Relaxed structures from a DFT study of HF adsorbed on Mo(110) precovered with 10.7 F per nm²

They can include metastable forms and reference structures, such as a clean host or a free molecule. Learned potentials proposed many of the starting structures, and made any amorphous part.

A slab (F13HMo64), relaxed in rev-vdW-DF2 with the first 32 atoms held:
78
Lattice="10.9074 0 0 -3.6358 10.2836 0 0 0 22.5" pbc="T T F"
Mo 0 0 6
Mo 2.727 0 6
Mo 5.454 0 6
Mo 8.181 0 6
Mo -0.909 2.571 6
Mo 1.818 2.571 6
Mo 4.545 2.571 6
Mo 7.272 2.571 6
Mo -1.818 5.142 6
Mo 0.909 5.142 6
Mo 3.636 5.142 6
Mo 6.363 5.142 6
Mo -2.727 7.713 6
Mo 0 7.713 6
Mo 2.727 7.713 6
Mo 5.454 7.713 6
Mo 0.909 1.285 8.226
Mo 3.636 1.285 8.226
Mo 6.363 1.285 8.226
Mo 9.089 1.285 8.226
Mo 0 3.856 8.226
Mo 2.727 3.856 8.226
Mo 5.454 3.856 8.226
Mo 8.181 3.856 8.226
Mo -0.909 6.427 8.226
Mo 1.818 6.427 8.226
Mo 4.545 6.427 8.226
Mo 7.272 6.427 8.226
Mo -1.818 8.998 8.226
Mo 0.909 8.998 8.226
Mo 3.636 8.998 8.226
Mo 6.363 8.998 8.226
Mo -0.905 2.563 10.397
Mo 4.564 2.559 10.422
Mo -2.728 7.718 10.425
Mo 2.744 7.705 10.425
Mo 8.187 0.001 10.497
Mo 1.831 2.566 10.475
Mo 7.286 2.554 10.514
Mo 0.927 5.138 10.485
Mo 3.645 5.117 10.476
Mo 6.369 5.146 10.511
Mo 9.089 5.124 10.453
Mo -0.009 7.712 10.494
Mo 5.439 7.691 10.46
Mo -3.635 10.282 10.455
Mo -0.908 10.278 10.514
Mo 1.825 10.257 10.485
Mo 6.464 8.935 12.5
Mo 3.727 1.282 12.645
Mo 0.861 1.387 12.555
Mo 8.442 3.774 12.649
Mo 0.002 3.872 12.629
Mo 1.875 6.422 12.606
Mo -0.942 6.533 12.588
Mo 9.18 1.305 12.742
Mo 6.404 1.367 12.654
Mo 2.941 3.697 12.664
Mo 5.413 3.792 12.696
Mo 7.339 6.346 12.659
Mo 4.569 6.538 12.675
Mo -1.918 8.92 12.716
Mo 1.124 8.865 12.676
Mo 3.606 8.965 12.713
F 2.157 0.448 13.96
F 0.312 5.568 14.015
F 7.606 0.354 14.088
F 1.283 3.058 14.101
F 3.002 5.424 14.091
F 5.753 5.48 14.057
F -0.565 8.142 14.139
F 4.718 0.204 14.17
F 8.218 5.16 14.229
F 6.214 2.737 14.292
F 4.386 7.901 14.321
F 7.385 9.045 14.49
F 10.098 0.918 14.855
H 6.883 10.271 14.865

A slab (F13HMo64), relaxed in rev-vdW-DF2 with the first 32 atoms held:
78
Lattice="10.9074 0 0 -3.6358 10.2836 0 0 0 22.5" pbc="T T F"
Mo 0 0 6
Mo 2.727 0 6
Mo 5.454 0 6
Mo 8.181 0 6
Mo -0.909 2.571 6
Mo 1.818 2.571 6
Mo 4.545 2.571 6
Mo 7.272 2.571 6
Mo -1.818 5.142 6
Mo 0.909 5.142 6
Mo 3.636 5.142 6
Mo 6.363 5.142 6
Mo -2.727 7.713 6
Mo 0 7.713 6
Mo 2.727 7.713 6
Mo 5.454 7.713 6
Mo 0.909 1.285 8.226
Mo 3.636 1.285 8.226
Mo 6.363 1.285 8.226
Mo 9.089 1.285 8.226
Mo 0 3.856 8.226
Mo 2.727 3.856 8.226
Mo 5.454 3.856 8.226
Mo 8.181 3.856 8.226
Mo -0.909 6.427 8.226
Mo 1.818 6.427 8.226
Mo 4.545 6.427 8.226
Mo 7.272 6.427 8.226
Mo -1.818 8.998 8.226
Mo 0.909 8.998 8.226
Mo 3.636 8.998 8.226
Mo 6.363 8.998 8.226
Mo -0.882 2.56 10.422
Mo 1.842 2.565 10.443
Mo 7.292 2.559 10.414
Mo 0.018 7.706 10.428
Mo 5.451 7.719 10.448
Mo 2.725 0.019 10.455
Mo 4.562 2.567 10.48
Mo -1.813 5.136 10.454
Mo 0.905 5.15 10.452
Mo 3.639 5.147 10.505
Mo 6.372 5.139 10.483
Mo -2.71 7.716 10.459
Mo 2.735 7.705 10.507
Mo -3.632 10.277 10.507
Mo 1.834 10.278 10.492
Mo 4.574 10.267 10.511
Mo 9.033 1.358 12.643
Mo 0.111 3.745 12.593
Mo 5.639 3.707 12.646
Mo 8.306 3.752 12.594
Mo 2.731 3.918 12.593
Mo -0.877 6.417 12.647
Mo 7.224 6.372 12.578
Mo -1.722 8.848 12.608
Mo 0.85 9.074 12.602
Mo 3.556 1.187 12.718
Mo 0.921 1.34 12.68
Mo 6.35 1.329 12.659
Mo 1.707 6.339 12.681
Mo 4.608 6.473 12.669
Mo 3.78 8.922 12.664
Mo 6.468 8.867 12.748
F 4.014 3.071 14.044
F 8.507 5.483 14.045
F 2.15 8.191 14.014
F 4.944 0.472 14.148
F 7.62 0.475 14.111
F 10.329 0.528 14.069
F 5.798 5.451 14.101
F 3.098 5.595 14.095
F 2.173 1.127 14.324
F 4.966 8.189 14.273
F -2.941 8.656 14.291
F 0.312 6.288 14.476
F 0.002 3.98 14.85
H 0.149 4.979 14.908

A slab (F13HMo64), relaxed in rev-vdW-DF2 with the first 32 atoms held:
78
Lattice="10.9074 0 0 -3.6358 10.2836 0 0 0 22.5" pbc="T T F"
Mo 0 0 6
Mo 2.727 0 6
Mo 5.454 0 6
Mo 8.181 0 6
Mo -0.909 2.571 6
Mo 1.818 2.571 6
Mo 4.545 2.571 6
Mo 7.272 2.571 6
Mo -1.818 5.142 6
Mo 0.909 5.142 6
Mo 3.636 5.142 6
Mo 6.363 5.142 6
Mo -2.727 7.713 6
Mo 0 7.713 6
Mo 2.727 7.713 6
Mo 5.454 7.713 6
Mo 0.909 1.285 8.226
Mo 3.636 1.285 8.226
Mo 6.363 1.285 8.226
Mo 9.089 1.285 8.226
Mo 0 3.856 8.226
Mo 2.727 3.856 8.226
Mo 5.454 3.856 8.226
Mo 8.181 3.856 8.226
Mo -0.909 6.427 8.226
Mo 1.818 6.427 8.226
Mo 4.545 6.427 8.226
Mo 7.272 6.427 8.226
Mo -1.818 8.998 8.226
Mo 0.909 8.998 8.226
Mo 3.636 8.998 8.226
Mo 6.363 8.998 8.226
Mo 0 0.005 10.401
Mo 2.734 0.009 10.441
Mo -1.808 5.133 10.415
Mo 3.66 5.125 10.434
Mo 1.839 10.273 10.417
Mo -0.905 2.572 10.496
Mo 1.812 2.566 10.501
Mo 4.557 2.572 10.482
Mo 7.27 2.568 10.498
Mo 0.929 5.127 10.481
Mo 6.388 5.132 10.496
Mo -2.715 7.714 10.479
Mo 0.015 7.699 10.482
Mo 2.732 7.701 10.468
Mo 5.457 7.717 10.493
Mo 4.542 10.279 10.472
Mo 3.772 1.105 12.608
Mo 9.256 1.164 12.573
Mo -0.076 3.836 12.641
Mo -0.869 6.376 12.615
Mo 4.554 6.427 12.619
Mo -1.921 9.025 12.564
Mo 0.904 8.985 12.595
Mo 6.349 9.01 12.643
Mo 0.991 1.232 12.678
Mo 6.285 1.245 12.702
Mo 5.405 3.764 12.704
Mo 2.781 3.908 12.7
Mo 8.233 3.928 12.721
Mo 2.038 6.276 12.667
Mo 7.499 6.289 12.657
Mo 3.653 9.053 12.694
F -0.607 8.165 13.998
F 6.809 2.933 14.094
F 1.271 3.05 14.06
F 5.854 5.606 14.071
F 0.467 5.741 14.126
F 2.08 8.02 14.062
F 4.905 8.099 14.105
F 7.568 8.059 14.099
F 2.429 0.843 14.232
F 6.912 0.095 14.309
F 4.028 3.585 14.329
F 9.468 3.752 14.483
F 9.222 1.43 14.841
H 9.347 2.424 14.911

A slab (F13HMo64), relaxed in rev-vdW-DF2 with the first 32 atoms held:
78
Lattice="10.9074 0 0 -3.6358 10.2836 0 0 0 22.5" pbc="T T F"
Mo 0 0 6
Mo 2.727 0 6
Mo 5.454 0 6
Mo 8.181 0 6
Mo -0.909 2.571 6
Mo 1.818 2.571 6
Mo 4.545 2.571 6
Mo 7.272 2.571 6
Mo -1.818 5.142 6
Mo 0.909 5.142 6
Mo 3.636 5.142 6
Mo 6.363 5.142 6
Mo -2.727 7.713 6
Mo 0 7.713 6
Mo 2.727 7.713 6
Mo 5.454 7.713 6
Mo 0.909 1.285 8.226
Mo 3.636 1.285 8.226
Mo 6.363 1.285 8.226
Mo 9.089 1.285 8.226
Mo 0 3.856 8.226
Mo 2.727 3.856 8.226
Mo 5.454 3.856 8.226
Mo 8.181 3.856 8.226
Mo -0.909 6.427 8.226
Mo 1.818 6.427 8.226
Mo 4.545 6.427 8.226
Mo 7.272 6.427 8.226
Mo -1.818 8.998 8.226
Mo 0.909 8.998 8.226
Mo 3.636 8.998 8.226
Mo 6.363 8.998 8.226
Mo -0.887 2.56 10.425
Mo 4.562 2.56 10.424
Mo -2.714 7.717 10.434
Mo 0.005 7.703 10.447
Mo 2.742 7.72 10.431
Mo 5.46 7.711 10.419
Mo 5.46 0.002 10.533
Mo 10.902 0.006 10.473
Mo 1.832 2.55 10.5
Mo 7.304 2.574 10.469
Mo -1.813 5.141 10.463
Mo 0.918 5.145 10.482
Mo 3.659 5.125 10.473
Mo 6.383 5.134 10.501
Mo -0.906 10.275 10.495
Mo 4.538 10.28 10.491
Mo 6.311 1.286 12.631
Mo 5.537 3.806 12.639
Mo -0.006 3.877 12.611
Mo 1.813 6.362 12.596
Mo 4.466 6.486 12.626
Mo 7.268 6.476 12.616
Mo 0.942 8.833 12.615
Mo 6.426 8.866 12.59
Mo -1.794 9.022 12.603
Mo 0.838 1.173 12.7
Mo 3.693 1.347 12.732
Mo 9.13 1.349 12.679
Mo 2.98 3.703 12.658
Mo 8.37 3.71 12.675
Mo -0.906 6.426 12.659
Mo 3.689 8.809 12.701
F 7.696 0.418 14.017
F 1.325 3.033 14.024
F 5.765 5.639 14.043
F 2.232 0.45 14.132
F 0.366 5.543 14.096
F 3.043 5.464 14.082
F 8.507 5.651 14.1
F 6.903 3.334 14.21
F -0.686 8.11 14.152
F 5 1.054 14.303
F 2.282 8.736 14.273
F 10.355 1.143 14.469
F 6.308 9.121 14.86
H 6.496 10.105 14.921

A slab (F13HMo64), relaxed in rev-vdW-DF2 with the first 32 atoms held:
78
Lattice="10.9074 0 0 -3.6358 10.2836 0 0 0 22.5" pbc="T T F"
Mo 0 0 6
Mo 2.727 0 6
Mo 5.454 0 6
Mo 8.181 0 6
Mo -0.909 2.571 6
Mo 1.818 2.571 6
Mo 4.545 2.571 6
Mo 7.272 2.571 6
Mo -1.818 5.142 6
Mo 0.909 5.142 6
Mo 3.636 5.142 6
Mo 6.363 5.142 6
Mo -2.727 7.713 6
Mo 0 7.713 6
Mo 2.727 7.713 6
Mo 5.454 7.713 6
Mo 0.909 1.285 8.226
Mo 3.636 1.285 8.226
Mo 6.363 1.285 8.226
Mo 9.089 1.285 8.226
Mo 0 3.856 8.226
Mo 2.727 3.856 8.226
Mo 5.454 3.856 8.226
Mo 8.181 3.856 8.226
Mo -0.909 6.427 8.226
Mo 1.818 6.427 8.226
Mo 4.545 6.427 8.226
Mo 7.272 6.427 8.226
Mo -1.818 8.998 8.226
Mo 0.909 8.998 8.226
Mo 3.636 8.998 8.226
Mo 6.363 8.998 8.226
Mo -1.799 5.129 10.428
Mo 3.655 5.123 10.418
Mo -3.616 10.273 10.421
Mo 1.827 10.272 10.414
Mo 2.744 0.005 10.484
Mo -0.901 2.558 10.493
Mo 1.824 2.569 10.499
Mo 4.553 2.561 10.482
Mo 7.277 2.562 10.487
Mo 0.91 5.139 10.468
Mo 6.376 5.146 10.472
Mo -2.709 7.698 10.489
Mo 0.007 7.719 10.477
Mo 2.732 7.706 10.454
Mo 5.469 7.701 10.482
Mo 4.556 10.277 10.482
Mo 6.351 1.237 12.649
Mo 8.156 3.837 12.606
Mo 2.041 6.348 12.595
Mo 4.583 6.385 12.618
Mo 0.954 8.986 12.645
Mo 3.634 8.999 12.623
Mo 6.42 8.994 12.636
Mo 3.843 1.142 12.655
Mo 9.31 1.113 12.668
Mo 0.907 1.231 12.652
Mo 5.465 3.838 12.655
Mo 0.057 3.936 12.689
Mo 2.695 3.913 12.656
Mo 7.482 6.256 12.7
Mo -0.887 6.37 12.652
Mo -1.823 8.977 12.652
F 4.914 8.093 14.044
F 2.182 0.431 14.135
F 7.606 0.394 14.123
F 1.261 2.909 14.093
F 6.709 2.91 14.085
F 9.373 2.873 14.056
F 3.945 3.045 14.118
F 5.74 5.543 14.138
F 2.084 7.992 14.142
F -0.537 8.07 14.067
F 7.613 8.201 14.162
F -0.303 5.287 14.4
H -1.745 5.391 15.225
F 8.223 5.557 15.303
